Relaxed surfaces of Cu3ScO6 (P-3m1)

Miller indices refer to the conventional cell with roughly a = 5.8 Å, c = 3.8 Å. A slab's termination, or an adsorbate's site, needn't be the most stable one. Unless it was free, the lattice is the bulk crystal's, which may come from another functional.

A (10-12) slab (18 Cu, 36 O and 6 Sc atoms), relaxed in r2SCAN with the first 24 atoms held:
60
Lattice="5.8744 0 0 0 10.8085 0 0 0 25.5263" pbc="T T F"
O 0 0.397 10.883
Cu 2.937 2.461 11.047
Sc 2.937 7.865 11.047
O 0 4.524 11.211
O 1.303 9.082 11.644
O 4.571 9.082 11.644
Cu 1.469 0.066 11.905
Cu 4.406 0.066 11.905
O 1.634 1.859 12.166
O 4.24 1.859 12.166
O 2.937 6.417 12.599
Sc 0 3.076 12.763
Cu 0 8.48 12.763
O 2.937 10.544 12.927
O 1.634 4.292 13.361
O 4.24 4.292 13.361
Cu 1.469 6.086 13.621
Cu 4.406 6.086 13.621
O 1.303 7.879 13.882
O 4.571 7.879 13.882
O 0 1.628 14.316
Cu 2.937 3.691 14.48
Sc 2.937 9.095 14.48
O 0 5.755 14.643
O 0 9.984 7.17
O 1.269 7.769 7.672
O 4.605 7.769 7.672
Cu 1.456 9.545 8.104
Cu 4.418 9.545 8.104
Sc 2.937 6.86 8.345
O 1.576 0.559 8.362
O 4.299 0.559 8.362
Cu 2.937 1.707 8.77
O 2.937 4.902 8.82
Cu 0 7.236 8.913
O 2.937 9.006 9.142
Sc 0 1.451 9.25
O 1.618 2.843 9.706
O 4.257 2.843 9.706
Cu 1.462 4.726 10.002
Cu 4.413 4.726 10.002
O 1.459 6.652 9.993
O 4.415 6.652 9.993
O 1.347 10.327 15.047
O 4.527 10.327 15.047
Cu 1.487 1.319 15.318
Cu 4.387 1.319 15.318
O 1.576 3.114 15.629
O 4.298 3.114 15.629
Cu 0 9.645 16
Sc 0 4.358 16.058
O 2.937 0.999 16.303
O 2.937 7.959 16.297
O 2.243 5.421 16.594
O 3.631 5.421 16.594
Cu 1.481 7.042 16.911
Cu 4.394 7.042 16.911
O 0 6.047 17.356
O 0.705 8.673 17.447
O 5.169 8.673 17.447

A (01-12) slab (18 Cu, 36 O and 6 Sc atoms), relaxed in r2SCAN with the first 22 atoms held:
60
Lattice="5.8744 0 0 0 10.8085 0 0 0 25.1987" pbc="T T F"
Cu 1.469 3.625 10.883
Cu 4.406 3.625 10.883
O 1.634 0.055 11.259
O 4.24 0.055 11.259
O 2.937 4.53 11.462
Cu 2.937 1.23 11.741
Sc 2.937 6.635 11.741
O 2.937 8.739 12.02
O 1.634 2.406 12.223
O 4.24 2.406 12.223
Cu 1.469 9.644 12.599
Cu 4.406 9.644 12.599
O 1.303 6.075 12.975
O 4.571 6.075 12.975
O 0 10.549 13.178
Sc 0 1.846 13.458
Cu 0 7.25 13.458
O 0 3.95 13.737
O 1.303 8.425 13.94
O 4.571 8.425 13.94
Cu 1.469 4.855 14.316
Cu 4.406 4.855 14.316
O 2.888 4.655 7.313
Cu 2.289 3.214 8.133
O 3.723 2.096 8.304
O 2.985 8.052 8.37
Cu 2.83 0.541 8.499
O 1.453 10.167 8.517
O 1.44 1.696 8.608
O 4.4 10.384 8.608
Sc 3.015 5.954 8.749
O 1.371 4.607 9.333
Cu 1.514 8.592 9.32
Cu 4.414 8.69 9.32
O 4.582 4.702 9.431
Sc 0.075 0.471 9.802
Cu 0.036 5.854 9.804
O 1.541 6.915 10.114
O 4.443 7.002 10.124
O 0.036 9.151 10.24
O 5.854 2.672 10.362
O 2.917 5.809 14.837
O 2.973 10.137 14.958
O 1.506 1.478 15.075
O 4.478 1.565 15.085
Cu 2.973 2.627 15.395
Sc 3.013 8.009 15.396
O 1.645 3.778 15.767
O 4.308 3.873 15.866
Cu 1.477 10.599 15.879
Cu 4.452 10.697 15.879
Sc 0.078 2.526 16.449
O 4.377 6.785 16.591
O 1.463 8.905 16.591
Cu 5.767 7.94 16.7
O 4.39 9.121 16.682
O 0.048 0.428 16.829
O 0.786 6.384 16.895
Cu 5.226 5.266 17.066
O 5.825 3.825 17.886

A (10-11) slab (24 Cu, 48 O and 8 Sc atoms), relaxed in r2SCAN with the first 34 atoms held:
80
Lattice="6.9143 0 0 1.9234 10.636 0 0 0 26.7556" pbc="T T F"
O 0.983 2.267 11.655
O 6.791 4.626 11.655
O 5.402 7.585 11.655
O 4.295 9.944 11.655
Sc 2.885 1.354 11.896
Cu 6.342 1.354 11.896
Cu 5.094 4.013 11.896
Cu 3.847 6.672 11.896
Sc 7.304 6.672 11.896
Cu 2.599 9.331 11.896
O 4.787 0.441 12.137
O 3.398 3.4 12.137
O 2.291 5.759 12.137
O 7.817 8.718 12.137
O 5.684 2.667 12.97
O 3.188 7.985 12.97
Cu 2.599 4.464 13.378
Cu 7.018 9.782 13.378
O 2.01 0.943 13.786
O 6.429 6.261 13.786
O 4.295 0.21 14.619
O 2.907 3.169 14.619
O 1.8 5.528 14.619
O 7.326 8.487 14.619
Cu 1.351 2.256 14.86
Sc 4.808 2.256 14.86
Cu 7.018 4.915 14.86
Sc 2.313 7.574 14.86
Cu 5.77 7.574 14.86
Cu 4.522 10.233 14.86
O 6.71 1.343 15.101
O 5.322 4.302 15.101
O 4.215 6.661 15.101
O 2.826 9.62 15.101
O 6.742 9.553 7.592
O 3.011 4.436 8.242
O 3.444 6.624 8.314
O 2.213 9.078 8.282
O 5.767 1.044 8.439
Cu 3.875 8.329 8.453
Cu 4.261 0.182 8.707
Cu 7.439 8.35 8.702
Sc 5.026 5.3 8.944
Cu 1.925 5.757 8.917
Sc 0.59 0.498 8.96
O 4.508 9.979 9.017
O 1.437 2.428 9.108
O 7.252 4.854 9.092
O 5.661 7.723 9.064
Cu 3.232 2.927 9.176
O 4.957 3.42 9.352
O 8.112 7.124 9.877
O 3.606 1.366 9.972
Cu 7.542 3.537 10.347
Cu 5.083 8.87 10.448
O 0.06 0.025 10.839
O 4.472 5.376 10.862
O 0.719 3.586 15.917
O 5.145 8.87 15.894
Cu 4.534 5.376 16.308
Cu 0.152 0.073 16.409
O 4.087 2.244 16.784
O 1.505 7.122 16.879
O 2.736 0.19 17.403
Cu 4.462 0.683 17.58
O 6.257 1.182 17.648
O 5.109 4.267 17.739
O 3.956 6.523 17.692
O 2.364 9.393 17.664
Sc 7.103 3.112 17.796
Cu 7.692 8.489 17.839
Sc 4.591 8.946 17.812
Cu 3.432 3.428 18.048
Cu 2.178 5.896 18.054
O 1.926 2.566 18.317
Cu 5.742 5.918 18.302
O 6.173 7.622 18.442
O 7.404 5.168 18.473
O 6.606 9.81 18.514
O 2.874 4.693 19.164

A (0001) slab (18 Cu, 36 O and 6 Sc atoms), relaxed in r2SCAN with the first 22 atoms held:
60
Lattice="5.8744 0 0 0 10.1747 0 0 0 25.8402" pbc="T T F"
Sc 0 0 11.097
Sc 2.937 5.087 11.097
O 1.634 0.944 12.07
O 4.24 0.944 12.07
O 2.937 3.2 12.07
O 1.303 6.031 12.07
O 4.571 6.031 12.07
O 0 8.288 12.07
Cu 2.937 0 12.92
Cu 1.469 2.544 12.92
Cu 4.406 2.544 12.92
Cu 0 5.087 12.92
Cu 1.469 7.631 12.92
Cu 4.406 7.631 12.92
O 0 1.887 13.77
O 1.303 4.144 13.77
O 4.571 4.144 13.77
O 2.937 6.974 13.77
O 1.634 9.231 13.77
O 4.24 9.231 13.77
Sc 0 0 14.743
Sc 2.937 5.087 14.743
O 1.673 0.963 7.867
O 4.201 0.963 7.867
Sc 0 9.981 8.216
O 0 7.876 8.417
O 2.937 3.242 8.484
Cu 2.937 0.073 8.82
Cu 1.514 2.395 9.102
Cu 4.36 2.395 9.102
O 1.475 5.812 9.388
O 4.4 5.812 9.388
Cu 1.47 7.579 9.518
Cu 4.405 7.579 9.518
O 0 1.471 9.647
O 1.502 9.432 9.694
O 4.373 9.432 9.694
Cu 0 4.832 9.804
O 1.278 3.67 10.363
O 4.596 3.67 10.363
O 2.937 7.393 10.589
O 0 7.869 15.251
O 1.659 1.417 15.477
O 4.215 1.417 15.477
Cu 2.937 0.256 16.036
O 1.436 5.83 16.146
O 4.439 5.83 16.146
O 2.937 3.617 16.193
Cu 1.467 7.683 16.322
Cu 4.407 7.683 16.322
O 1.462 9.45 16.452
O 4.412 9.45 16.452
Cu 1.423 2.692 16.739
Cu 4.451 2.692 16.739
Cu 0 5.014 17.021
O 0 1.846 17.357
O 2.937 7.386 17.423
Sc 2.937 5.281 17.625
O 1.264 4.124 17.973
O 4.61 4.124 17.973

A (11-22) slab (42 Cu, 84 O and 14 Sc atoms), relaxed in r2SCAN with the first 50 atoms held:
140
Lattice="10.1747 0 0 0 13.8285 0 0 0 25.744" pbc="T T F"
O 4.144 2.409 10.827
O 4.144 9.323 10.827
O 3.2 0.124 11.41
O 3.2 7.038 11.41
Cu 2.544 1.82 11.462
Cu 7.631 1.82 11.462
O 1.887 3.516 11.514
Cu 2.544 8.734 11.462
Cu 7.631 8.734 11.462
O 1.887 10.43 11.514
O 0.944 1.23 12.097
O 0.944 8.145 12.097
Cu 5.087 3.068 12.237
O 4.144 4.623 12.202
Sc 5.087 6.525 12.237
Cu 5.087 9.982 12.237
O 4.144 11.537 12.202
Sc 5.087 13.439 12.237
O 6.031 1.512 12.272
O 6.031 8.426 12.272
O 9.231 4.905 12.376
O 9.231 11.819 12.376
O 8.288 2.619 12.959
Cu 2.544 4.315 13.011
Cu 7.631 4.315 13.011
O 8.288 9.533 12.959
Cu 2.544 11.229 13.011
Cu 7.631 11.229 13.011
O 6.974 6.011 13.064
O 6.974 12.926 13.064
O 6.031 3.726 13.647
O 6.031 10.64 13.647
O 9.231 0.204 13.751
Sc 0 2.106 13.786
O 0.944 4.007 13.821
Cu 0 5.563 13.786
O 9.231 7.118 13.751
Sc 0 9.02 13.786
O 0.944 10.922 13.821
Cu 0 12.477 13.786
O 4.144 0.486 13.925
O 4.144 7.4 13.925
O 3.2 5.114 14.509
O 3.2 12.029 14.509
O 1.887 1.593 14.613
Cu 2.544 6.811 14.561
Cu 7.631 6.811 14.561
O 1.887 8.507 14.613
Cu 2.544 13.725 14.561
Cu 7.631 13.725 14.561
O 0.572 0.471 7.213
O 0.628 7.326 7.161
O 9.172 2.629 7.541
O 9.222 9.388 7.517
Cu 0.656 2.06 7.982
Cu 0.714 8.912 7.952
O 4.364 10.61 8.149
O 4.43 3.728 8.222
O 2.401 5.514 8.216
Sc 0.286 5.748 8.194
O 2.392 12.418 8.224
Sc 0.298 12.686 8.212
O 6.996 1.391 8.522
O 2.6 1.91 8.543
Cu 2.647 3.742 8.487
O 2.595 8.8 8.549
Cu 2.614 10.636 8.472
Cu 7.892 3.071 8.747
Cu 8.042 9.902 8.728
O 0.865 3.685 8.795
O 0.836 10.564 8.773
Sc 4.804 1.815 9.055
Sc 4.797 8.698 9.092
O 9.183 0.143 9.227
O 4.49 6.53 9.222
O 9.213 7.104 9.17
O 8.684 4.715 9.289
O 6.311 10.141 9.282
O 8.74 11.586 9.307
Cu 5.326 11.686 9.314
O 4.495 13.405 9.262
Cu 5.334 4.836 9.407
O 6.313 3.34 9.696
Cu 2.776 6.311 9.787
Cu 7.74 6.3 9.815
Cu 7.759 13.061 9.841
Cu 2.783 13.206 9.8
O 6.814 0.902 9.857
O 6.96 7.943 9.926
O 0.967 6.019 10.274
O 0.974 12.927 10.284
Cu 0.012 0.667 10.63
O 9.215 2.228 10.632
Cu 0.016 7.594 10.618
O 9.229 9.149 10.649
O 6.316 5.607 10.695
O 6.317 12.332 10.686
Sc 0.048 4.071 10.772
Sc 0.07 10.992 10.788
O 4.159 9.539 15.065
O 0.956 6.212 15.194
O 0.934 13.101 15.184
O 8.947 3.175 15.401
Cu 5.099 8.013 15.356
O 6.119 13.307 15.445
Sc 4.961 4.348 15.537
O 6.085 6.374 15.493
Cu 4.99 0.996 15.58
O 9.186 9.807 15.641
Sc 4.904 11.362 15.7
O 3.99 2.565 15.752
Cu 2.6 9.505 15.993
O 8.255 0.592 16.189
Cu 2.234 2.383 16.224
Cu 7.525 2.364 16.233
O 8.212 7.514 16.234
Cu 7.545 9.293 16.267
O 6.808 10.978 16.54
O 6.801 4.031 16.576
Cu 7.562 5.694 16.638
Cu 7.479 12.655 16.637
O 0.515 2.036 16.684
Cu 10.114 3.74 16.677
O 5.911 8.76 16.749
Sc 0.186 7.282 16.757
O 4.286 12.935 16.802
O 5.992 1.73 16.884
Cu 10.17 10.729 16.903
O 1.066 9.268 16.958
Sc 0.256 13.744 16.99
O 4.176 5.206 17.103
O 9.309 5.338 17.081
O 3.42 10.665 17.112
O 9.054 12.163 17.279
Cu 2.699 12.337 17.327
O 1.725 3.892 17.385
O 2.108 0.202 17.485
Cu 2.542 5.454 17.602
O 1.035 11.859 17.888
O 1.334 6.608 18.111
